Relaxed crystal structures

CsHg2Br5 (I4/mcm), relaxed in r2SCAN+rVV10:
{"group": "I4/mcm", "cell": {"a": 8.673, "c": 15.678}, "sites": [["Cs", "4a", 0, 0, 0.25], ["Hg", "8h", 0.3255, 0.8255, 0], ["Br", "4c", 0, 0, 0], ["Br", "16l", 0.1563, 0.6563, 0.3451]]}

CsYb2Br5 (I4/mcm), relaxed in r2SCAN+rVV10:
{"group": "I4/mcm", "cell": {"a": 8.156, "c": 14.955}, "sites": [["Cs", "4a", 0, 0, 0.25], ["Yb", "8h", 0.1571, 0.6571, 0], ["Br", "4c", 0, 0, 0], ["Br", "16l", 0.1479, 0.6479, 0.3767]]}

CsYb2I5 (I4/mcm), relaxed in r2SCAN+rVV10:
{"group": "I4/mcm", "cell": {"a": 8.806, "c": 15.701}, "sites": [["Cs", "4a", 0, 0, 0.25], ["Yb", "8h", 0.1545, 0.6545, 0], ["I", "4c", 0, 0, 0], ["I", "16l", 0.1498, 0.6498, 0.3715]]}

CsPb2IBr4 (I4/mcm), relaxed in r2SCAN+rVV10:
{"group": "I4/mcm", "cell": {"a": 8.655, "c": 15.182}, "sites": [["Cs", "4a", 0, 0, 0.25], ["Pb", "8h", 0.1642, 0.6642, 0], ["I", "4c", 0, 0, 0], ["Br", "16l", 0.1533, 0.6533, 0.371]]}

CsPb2Br4Cl (I4/mcm), relaxed in r2SCAN+rVV10:
{"group": "I4/mcm", "cell": {"a": 8.326, "c": 14.999}, "sites": [["Cs", "4a", 0, 0, 0.25], ["Pb", "8h", 0.166, 0.666, 0], ["Cl", "4c", 0, 0, 0], ["Br", "16l", 0.1526, 0.6526, 0.3687]]}

CsPb2I4Cl (I4/mcm), relaxed in r2SCAN+rVV10:
{"group": "I4/mcm", "cell": {"a": 8.712, "c": 16.031}, "sites": [["Cs", "4a", 0, 0, 0.25], ["Pb", "8h", 0.1646, 0.6646, 0], ["Cl", "4c", 0, 0, 0], ["I", "16l", 0.1547, 0.6547, 0.3668]]}

CsYb2I4Cl (I4/mcm), relaxed in r2SCAN+rVV10:
{"group": "I4/mcm", "cell": {"a": 8.483, "c": 15.961}, "sites": [["Cs", "4a", 0, 0, 0.25], ["Yb", "8h", 0.1565, 0.6565, 0], ["Cl", "4c", 0, 0, 0], ["I", "16l", 0.1527, 0.6527, 0.3728]]}

CsPb2Br5 (P4/mbm), relaxed in r2SCAN+rVV10:
{"group": "P4/mbm", "cell": {"a": 8.396, "c": 7.85}, "sites": [["Cs", "2b", 0, 0, 0.5], ["Pb", "4g", 0.1647, 0.6647, 0], ["Br", "2a", 0, 0, 0], ["Br", "8k", 0.3455, 0.8455, 0.2518]]}

CsPb2Br5 (Cmmm), relaxed in r2SCAN+rVV10:
{"group": "Cmmm", "cell": {"a": 17.452, "b": 5.993, "c": 5.858}, "sites": [["Cs", "2c", 0.5, 0, 0.5], ["Pb", "4g", 0.166, 0, 0], ["Br", "2a", 0, 0, 0], ["Br", "4g", 0.3475, 0, 0], ["Br", "4h", 0.1475, 0, 0.5]]}
